Relaxed structures: amorphous Si40Se52S8

A learned potential made each cell by melting and quenching, and DFT then relaxed it at 0 K.

A cell of the glass, with its volume free (8 S, 52 Se and 40 Si atoms), relaxed in r2SCAN+rVV10:
100
Lattice="14.363 0 0 0 14.363 0 0 0 14.363" pbc="T T T"
Se 0.438 1.321 0.14
Se 5.72 4.554 0.174
Si 5.272 9.913 0.285
Si 8.843 12.152 0.397
Se 1.218 6.007 0.704
Se 12.762 12.95 0.679
Se 10.126 10.296 0.863
S 6.015 14.003 0.989
Si 0.116 7.967 1.071
Si 3.896 14.26 1.218
Se 6.381 8.123 1.254
Se 11.447 2.257 1.437
Si 3.269 6.812 1.374
Si 13.106 0.673 1.54
Se 12.274 7.535 1.467
Se 2.484 12.455 1.549
Si 4.001 10.789 2.002
S 9.073 13.128 2.311
Si 2.98 8.759 2.727
Se 3.509 1.447 2.838
Si 9.729 11.184 2.928
Se 0.714 9.069 2.979
Se 4.049 5.507 3.141
Se 5.664 11.633 3.297
Si 12.111 2.533 3.599
Se 13.459 0.668 3.788
Se 13.276 4.471 3.961
S 8.225 10.154 4.038
Se 10.088 7.131 4.101
Se 11.5 10.821 4.319
Si 3.707 7.33 4.49
S 10.296 2.532 4.714
Si 3.94 0.367 4.815
Si 9.914 9.249 4.917
Si 4.463 12.389 5.041
Se 2.678 11.008 5.278
Se 5.805 1.288 5.785
Se 2.107 0.971 6.036
Se 5.46 7.608 5.988
Se 2.064 6.898 6.076
Si 12.871 4.622 6.215
Si 10.386 6.854 6.336
Si 10.759 3.531 6.574
Se 12.606 6.798 6.837
Se 9.219 0.212 6.903
Se 5.863 12.104 6.851
Se 14.231 12.434 6.967
Se 9.156 5.089 7.091
Se 9.625 8.854 7.141
Si 2.09 11.991 7.239
Si 3.934 6.544 7.319
Se 0.352 3.948 7.403
Si 5.337 14.224 7.527
Se 4.468 4.315 7.729
Si 2.941 14.101 7.775
Si 10.569 1.694 8.036
Se 12.746 1.014 8.238
Se 12.751 9.959 8.784
Si 0.01 11.509 9.038
Si 8.448 14.343 9.037
Si 13.411 3.066 9.06
Se 2.145 10.62 9.07
S 6.339 0.373 9.322
Se 9.225 12.2 9.401
Se 3.777 7.212 9.53
Se 11.717 4.501 9.638
Se 1.923 0.389 9.732
Si 4.488 5.072 9.856
Se 9.518 1.712 10.076
Se 10.543 7.881 10.492
Si 0.385 13.198 10.641
Se 6.659 5.07 10.812
Se 6.952 8.732 10.909
Si 12.196 9.419 10.904
Se 0.189 3.097 11.032
Se 0.297 6.697 11.059
Si 13.226 4.94 11.328
Se 3.562 3.727 11.459
S 13.142 14.296 11.54
Si 9.629 11.678 11.593
S 11.672 11.14 12.029
Se 5.921 12.544 12.108
Si 6.626 6.95 12.34
Se 6.941 1.798 12.426
Si 13.576 8.24 12.354
Si 8.338 9.851 12.404
Si 5.62 3.682 12.511
Se 1.322 12.363 12.547
Si 9.823 7.997 12.712
Se 9.538 13.502 13.028
Se 3.85 9.01 13.165
Si 5.644 0.123 13.302
Se 12.065 4.949 13.281
Se 8.566 6.211 13.327
Si 14.107 13.79 13.388
Se 3.497 0.856 13.531
Si 11.89 7.226 13.613
Si 6.938 11.231 13.745
S 0.338 9.341 13.789
Si 4.983 6.994 14.115

A cell of the glass, with its volume free (8 S, 52 Se and 40 Si atoms), relaxed in r2SCAN+rVV10:
100
Lattice="14.358 0 0 0 14.358 0 0 0 14.358" pbc="T T T"
Si 13.62 7.418 0.048
Si 1.764 8.991 0.337
Se 8.225 0.174 0.427
Se 11.338 12.702 0.473
Si 12.797 0.503 0.772
Si 11.487 7.884 0.821
Se 3.858 5.691 0.919
Si 9.021 12.454 0.985
Se 4.591 14.116 1.038
Se 11.615 2.436 1.139
Si 6.446 9.691 1.094
Se 2.66 10.734 1.412
S 9.353 5.007 1.451
Se 0.884 7.239 1.611
Si 6.367 2.982 1.757
Si 6.539 0.593 1.908
Se 2.452 2.639 1.975
Si 9.86 6.95 2.19
Se 11.812 9.736 2.185
Si 0.072 1.003 2.252
Si 4.305 3.953 2.338
Si 7.899 8.334 2.541
S 5.982 11.333 2.52
Si 3.314 0.65 2.711
Si 7.941 4.348 2.891
Si 12.816 2.49 3.131
Se 6.661 6.381 3.075
S 9.358 12.313 3.062
Se 1.428 13.756 3.167
Se 13.973 4.51 3.414
Se 3.449 8.117 3.794
Si 7.604 11.336 3.823
Si 6.664 0.158 4.232
Si 11.86 8.66 4.193
Se 10.807 6.66 4.263
S 4.225 4.515 4.475
Si 4.863 6.521 4.578
Se 4.537 0.946 4.66
Se 8.095 9.278 4.652
Si 11.192 2.663 4.837
Si 8.989 3.587 4.833
Se 13.97 8.268 5.119
Se 10.384 0.529 5.207
Si 8.265 1.437 5.389
Si 14.235 3.922 5.594
Se 7.048 12.646 5.569
Se 11.104 10.196 5.732
Se 3.737 11.209 5.698
Se 1.146 2.026 5.871
Si 3.675 8.907 5.935
Se 0.008 11.925 6.221
Si 13.199 9.873 6.48
Se 12.222 3.694 6.619
Se 8.507 4.907 6.611
Se 5.277 7.388 6.65
Se 1.071 5.352 6.958
Si 2.109 11.124 7.286
Se 7.444 1.343 7.541
Si 1.989 3.347 7.537
Se 2.1 8.872 7.634
Se 4.277 3.23 7.656
S 3.304 14.222 7.861
Si 8.449 3.267 8.228
Se 11.104 12.805 8.16
Si 13.233 12.033 8.348
S 13.314 9.891 8.636
Se 5.973 12.2 8.817
Si 2.209 12.798 9.021
Si 3.564 1.626 9.105
S 10.295 2.787 9.2
Se 0.073 13.523 9.501
Se 1.548 2.544 9.664
Se 7.491 4.494 9.877
Se 11.011 6.323 9.992
Se 8.965 10.268 10.11
Si 10.397 12.034 10.251
Si 9.729 4.461 10.403
Si 6.835 10.996 10.584
Si 5.107 13.281 10.621
Se 5.087 1.211 10.73
Se 5.551 9.201 10.987
Se 3.018 12.412 11.094
Si 6.939 7.251 11.468
Se 12.164 11.261 11.482
Se 9.836 13.889 11.474
Se 4.943 5.831 11.65
Si 11.35 6.118 12.246
Se 6.561 12.622 12.21
Se 10.11 4.215 12.614
Si 11.686 13.186 12.596
Se 13.415 0.252 12.912
Se 13.471 5.642 12.971
Se 10.556 8.121 13.076
S 3.344 8.453 13.412
Se 14.238 9.404 13.446
Si 5.609 5.543 13.766
Se 6.504 3.404 13.88
Se 7.188 7.165 13.924
Si 4.371 10.28 14.109
Se 8.362 10.585 14.247

A cell of the glass, with its volume free (8 S, 52 Se and 40 Si atoms), relaxed in r2SCAN+rVV10:
100
Lattice="14.2908 0 0 0 14.2908 0 0 0 14.2908" pbc="T T T"
Se 1.269 11.131 0.19
Se 10.096 3.594 0.258
Se 13.58 3.932 0.425
Se 3.58 6.591 0.529
Si 8.082 13.66 0.538
Se 7.294 5.957 0.612
Se 4.926 10.218 0.947
Si 9.793 11.465 0.987
Se 14.164 7.959 1.218
Se 10.245 13.718 1.28
Se 0.098 0.581 1.537
Si 12.284 9.185 1.545
S 10.705 7.774 1.723
Si 3.517 8.587 1.669
Si 5.677 2.571 1.861
Si 1.411 9.558 1.879
Si 3.335 2.557 2.227
Si 6.425 4.711 2.367
Se 3.424 13.283 2.377
Si 4.345 5.83 2.544
Se 6.844 13.431 2.454
S 8.68 10.46 2.572
Si 2.003 0.705 2.899
Se 2.691 4.421 3.322
Si 10.2 9.158 3.271
Si 6.754 1.215 3.384
Se 11.857 5.327 3.37
Se 12.116 10.386 3.485
Se 4.469 7.844 3.656
Se 10.637 2.022 3.825
Si 0.933 10.413 3.973
S 7.754 4.616 4.065
Si 2.502 12.132 4.16
Si 8.478 2.558 4.344
Si 11.837 3.656 4.989
Si 1.4 14.049 5.007
Se 5.229 1.102 5.092
Se 9.609 8.01 5.134
Se 14.046 3.142 5.185
Si 11.467 6.623 5.174
S 13.589 13.825 5.28
S 13.38 7.645 5.351
Si 2.37 9.669 5.681
Se 4.021 11.274 5.675
Se 2.262 5.835 6.187
Si 3.498 7.749 6.507
Si 13.923 1.261 6.569
Se 8.439 2.189 6.609
Se 10.966 4.949 6.675
Se 5.815 7.537 6.712
Si 6.76 0.683 6.759
Se 1.948 0.917 6.894
S 6.97 12.826 6.965
Si 13.577 8.523 7.278
Si 11.907 1.851 7.646
Se 1.018 9.99 7.581
Se 11.668 9.676 7.744
Se 10.724 14.202 8.124
Si 1.592 6.058 8.334
Se 5.285 4.431 8.517
Si 5.311 6.692 8.764
Se 13.807 6.763 8.78
Si 5.86 13.114 8.782
Se 6.073 1.102 8.856
Se 3.175 7.733 8.971
Se 3.633 12.565 9.06
Se 10.004 6.929 9.416
Se 12.321 3.181 9.559
Se 1.604 4.154 9.568
Si 12.051 10.547 9.829
Se 13.486 12.315 10.017
Si 11.416 13.345 10.08
Si 3.783 3.963 10.181
Se 10.077 11.506 10.405
Se 6.376 7.695 10.517
Se 6.695 11.911 10.518
Se 3.829 1.822 10.987
Si 8.358 6.63 10.967
Si 4.466 11.851 11.062
Se 12.757 8.993 11.339
Se 8.154 4.38 11.36
Si 11.095 7.416 11.372
Si 12.399 2.139 11.567
Se 3.56 9.874 11.745
Se 11 0.375 11.907
S 4.253 5.052 11.974
S 0.13 1.445 12.114
Se 12.545 5.914 12.298
Se 9.249 7.825 12.69
Si 4.428 3.089 12.759
Se 4.039 13.084 12.957
Se 7.326 0.645 13.08
Si 11.889 3.875 13.133
Si 8.07 4.21 13.647
Si 3.397 11.039 13.726
Se 8.08 11.662 13.759
Si 6.431 2.543 13.957
Si 0.369 2.048 14.123
Se 11.61 10.623 14.166
Se 2.752 2.319 14.263

A cell of the glass, with its volume free (8 S, 52 Se and 40 Si atoms), relaxed in r2SCAN+rVV10:
100
Lattice="14.2365 0 0 0 14.2365 0 0 0 14.2365" pbc="T T T"
Si 3.207 7.035 0.012
Si 1.463 11.488 0.022
Se 10.248 8.09 0.089
S 0.144 2.007 0.284
Si 2.145 1.234 0.628
Se 4.966 13.608 0.588
Si 12.869 10.935 0.836
Se 11.408 0.283 1.031
Se 6.643 4.319 1.001
Si 2.734 13.191 1.039
Si 4.356 4.633 1.144
Si 7.239 1.714 1.694
Se 0.593 10.269 1.795
Si 13.062 1.537 1.865
Si 3.219 2.736 2.147
Se 3.861 6.636 2.167
Se 11.189 11.175 2.42
Se 8.361 13.551 2.403
Se 12.294 3.423 2.853
Si 10.627 13.344 2.858
Si 4.847 13.783 2.866
Se 8.536 6.704 3.028
Si 7.493 4.658 3.13
Se 8.792 2.82 3.208
Se 2.96 12.499 3.222
Se 1.766 4.171 3.253
Se 0.27 0.725 3.61
Se 4.449 1.652 3.762
Si 6.756 12.861 3.941
Si 14.194 3.063 4.034
Se 6.618 10.594 3.956
Se 5.741 4.898 4.579
Se 10.965 0.263 4.852
Se 11.156 7.604 5.122
Se 13.491 11.67 5.224
Si 8.977 7.029 5.26
Si 13.088 13.85 5.274
Se 9.79 11.062 5.372
Si 7.721 10.429 5.991
Se 6.927 13.841 5.992
Se 13.823 3.986 6.067
S 8.929 5.139 6.31
Si 6.865 4.683 6.548
Se 7.57 8.231 6.621
Se 4.044 11.763 6.64
Se 2.806 8.161 6.766
Si 11.718 11.327 6.908
S 14.026 0.378 7.027
S 3.252 2.627 7.05
Si 11.793 8.912 6.959
Si 6.271 11.96 7.172
Se 13.53 7.403 7.431
Si 13.297 2.318 7.523
Se 6.828 2.669 7.625
Se 5.388 5.784 7.904
Si 3.447 10.005 7.931
Se 11.16 2.603 8.182
Si 4.818 3.601 8.203
Si 1.148 8.342 8.354
Se 1.407 10.551 8.866
Si 2.488 2.166 8.976
Si 10.741 8.911 9.081
S 6.421 12.69 9.2
Se 0.337 3.059 9.347
Se 5.158 9.244 9.297
Se 8.969 10.375 9.315
Se 2.404 0.003 9.559
Se 9.13 5.452 9.73
Se 12.533 10.095 9.947
Se 12.542 13.961 10.115
Se 1.814 7.092 10.196
Si 11.209 1.56 10.281
Se 3.879 3.419 10.254
Si 5.568 11.159 10.46
Si 10.415 7.128 10.579
Se 9.032 1.18 10.666
Si 13.925 1.304 11.041
Se 12.463 6.518 11.377
Se 3.613 11.875 11.486
Si 8.896 10.329 11.611
Si 13 8.736 11.725
Si 1.604 0.123 11.802
S 6.789 3.547 11.767
Si 8.164 5.167 11.788
Se 12.304 2.688 11.936
Si 1.101 8.468 11.902
Si 9.159 8.118 12.314
Se 6.889 11.161 12.311
Si 8.504 2.486 12.524
Se 7.14 7.075 12.479
Si 2.619 10.146 12.665
Se 10.474 11.505 12.742
Se 3.013 1.726 12.821
Se 9.738 4.284 13.214
S 3.825 5.165 13.376
Si 11.698 9.661 13.506
Se 13.74 12.429 13.515
Se 4.311 8.949 13.657
Se 0.978 7.196 13.83
S 8.228 1.052 13.985

A cell of the glass, with its volume free (8 S, 52 Se and 40 Si atoms), relaxed in r2SCAN+rVV10:
100
Lattice="14.2625 0 0 0 14.2625 0 0 0 14.2625" pbc="T T T"
Si 13.413 14.096 0.291
Se 1.576 9.616 0.626
Se 2.786 0.825 0.934
Si 0.631 1.572 0.913
Si 12.233 11.257 1.006
Se 9.188 6.029 1.133
S 5.653 4.834 1.162
Se 13.092 6.332 1.212
Si 13.268 4.091 1.282
Se 8.865 12.723 1.502
S 11.38 3.126 1.607
Si 5.355 9.559 1.632
Se 11.622 9.239 1.858
Se 4.448 11.633 2.026
Se 7.531 9.259 2.213
Se 6.807 1.118 2.33
Se 12.796 13.069 2.264
Si 5.631 3.133 2.533
Si 3.539 2.076 2.738
Si 0.188 2.864 2.821
Se 3.909 8.252 2.946
Si 8.191 11.258 3.153
Se 2.189 3.815 3.296
Si 11.377 2.965 3.739
Si 3.431 10.382 3.725
S 1.373 10.908 3.958
Se 9.865 1.35 4.126
Se 7.144 6.417 4.159
Si 6.059 0.286 4.348
S 13.237 2.087 4.402
Si 6.704 4.208 4.405
Se 3.771 0.586 4.483
Se 10.022 10.713 4.456
Se 10.68 4.966 4.702
Si 6.568 12.238 4.66
Se 13.116 8.292 4.752
Si 5.045 7.13 5.1
Si 8.358 2.664 5.254
Si 0.559 9.61 5.473
Si 4.828 10.883 5.507
Se 0.001 4.932 5.669
Se 6.139 9.08 5.98
Se 5.148 4.06 6.084
Se 7.082 1.099 6.268
Si 14.088 7.04 6.395
Se 1.9 8.086 6.505
Si 9.492 11.579 6.485
Si 9.743 3.968 6.601
S 7.446 12.134 6.631
Se 2.175 2.782 6.847
S 13.844 10.78 6.928
Se 0.54 13.96 6.871
Se 10.709 13.345 7.32
Si 3.592 11.799 7.377
Si 1.221 11.953 7.642
Si 13.301 4.482 7.719
Se 11.481 3.08 7.889
Si 2.113 0.85 8.02
Si 6.177 4.783 7.987
Se 8.45 5.292 8.007
Se 10.052 10.019 8.077
Se 4.112 13.952 8.121
Se 12.882 6.68 8.317
Si 1.052 3.545 8.682
Se 5.331 6.702 8.942
Se 4.396 10.329 8.928
Si 10.26 12.035 9.151
Se 5.227 3.287 9.485
Se 1.879 5.533 9.461
Se 1.076 11.968 9.924
Se 1.307 1.686 10.026
Se 8.14 12.283 9.994
Si 4.068 5.156 10.095
Si 2.909 10.786 10.569
Se 8.467 1.845 10.735
Se 11.898 12.321 10.709
S 2.43 8.872 11.418
Si 8.653 13.922 11.438
Se 7.265 5.405 12.197
Se 3.674 5.521 12.355
Se 3.71 11.831 12.441
Si 10.666 13.285 12.408
Se 10.912 4.991 12.502
Se 13.088 9.153 12.501
Si 7.325 1.789 12.721
Se 5.136 2.311 12.841
Se 0.349 12.76 13.108
Se 7.08 13.834 13.072
Si 3.131 9.764 13.224
Se 9.405 9.824 13.157
Se 11.739 0.828 13.31
Si 5.471 4.493 13.301
Si 8.906 4.676 13.583
Se 0.185 3.331 13.734
Se 5.091 8.693 13.815
Si 11.278 8.726 13.872
Si 14.04 10.697 13.913
Si 10.22 11.737 14.133
S 8.524 2.684 14.261
Si 11.134 6.435 14.26

A cell of the glass, with its volume free (8 S, 52 Se and 40 Si atoms), relaxed in r2SCAN+rVV10:
100
Lattice="14.3631 0 0 0 14.3631 0 0 0 14.3631" pbc="T T T"
Si 13.011 1.496 0.095
Se 4.673 7.762 0.094
Si 0.751 8.995 0.119
Se 10.669 12.735 0.135
Se 8.082 6.295 0.263
Se 13.349 10.398 0.27
Si 6.403 2.5 0.738
Si 0.739 2.358 0.766
Si 12.608 4.88 0.883
S 5.594 0.552 1.142
Si 12.305 8.625 1.293
Se 4.531 3.749 1.381
Si 11.79 14.305 1.395
Se 1.96 0.757 1.748
Se 8.384 2.987 1.665
Se 10.172 9.122 1.846
Se 0.507 4.484 1.851
Si 4.081 1.653 2.15
Si 0.988 8.719 2.417
Se 13.201 12.937 2.582
Se 11.553 4.341 2.883
Se 4.846 12.332 2.962
Se 10.593 0.795 3.139
S 13.387 8.081 3.072
Se 6.673 9.265 3.109
S 1.508 10.628 3.208
Se 2.6 7.412 3.401
Si 7.081 2.85 3.666
Si 13.581 4.243 3.889
Se 9.069 6.475 3.999
Si 11.63 13.393 4.158
Si 5.064 10.428 4.253
Se 4.105 1.498 4.449
Si 2.884 9.467 4.371
Si 7.388 7.815 4.736
S 10.193 11.886 4.7
Si 7.601 4.868 4.815
Si 4.385 13.627 4.789
Se 14.199 2.44 5.108
Se 5.792 6.277 5.23
Se 8.335 1.662 5.395
Se 13.89 5.904 5.401
Se 2.371 13.019 5.743
Se 12.64 13.638 6.174
Se 6.128 13.386 6.26
Se 8.491 8.888 6.453
Si 5.477 11.202 6.452
Se 2.156 9.359 6.569
Si 8.074 3.483 6.696
Si 0.079 4.113 6.717
Si 10.817 12.379 6.681
Si 3.218 11.329 7.035
Se 2.263 4.619 7.275
Se 10.747 5.845 7.5
Si 6.837 9.775 7.718
S 6.209 3.827 7.803
Se 9.305 13.559 7.936
Se 3.739 1.2 7.978
S 11.136 10.721 7.988
Se 11.491 2.197 8.199
Si 9.857 3.84 8.194
Se 5.297 8.138 8.238
Se 0.427 0.134 8.635
Si 13.244 3.56 8.725
Si 2.567 3.064 8.897
Si 5.47 2.404 9.17
Si 9.66 11.705 9.197
Se 2.993 11.81 9.29
Si 2.507 14.001 9.403
Si 0.531 2.178 9.681
Se 7.752 10.547 9.67
Si 10.936 5.916 9.777
Se 6.722 0.677 9.879
Se 13.094 5.234 10.287
Se 9.348 4.363 10.368
Se 4.102 3.707 10.47
Se 10.454 7.959 10.514
Si 5.135 8.178 10.49
Se 2.996 7.527 11.034
Se 6.695 6.764 11.322
Se 10.616 11.832 11.282
Se 2.827 0.11 11.597
Se 5.184 10.181 11.61
Se 9.935 1.205 11.799
Si 0.977 1.492 11.876
Si 7.65 1.065 11.969
Si 9.647 13.457 12.585
Se 13.659 0.164 12.706
Si 11.198 8.262 12.711
Si 3.684 8.903 12.74
Se 6.541 2.847 12.806
S 7.507 13.481 12.842
Se 1.599 3.247 13.199
Se 0.382 7.019 13.371
Si 6.727 7.654 13.434
S 7.825 9.487 13.533
Se 2.211 10.419 13.497
Se 11.947 3.365 13.674
Si 12.507 6.938 14.037
Si 9.397 8.181 14.219
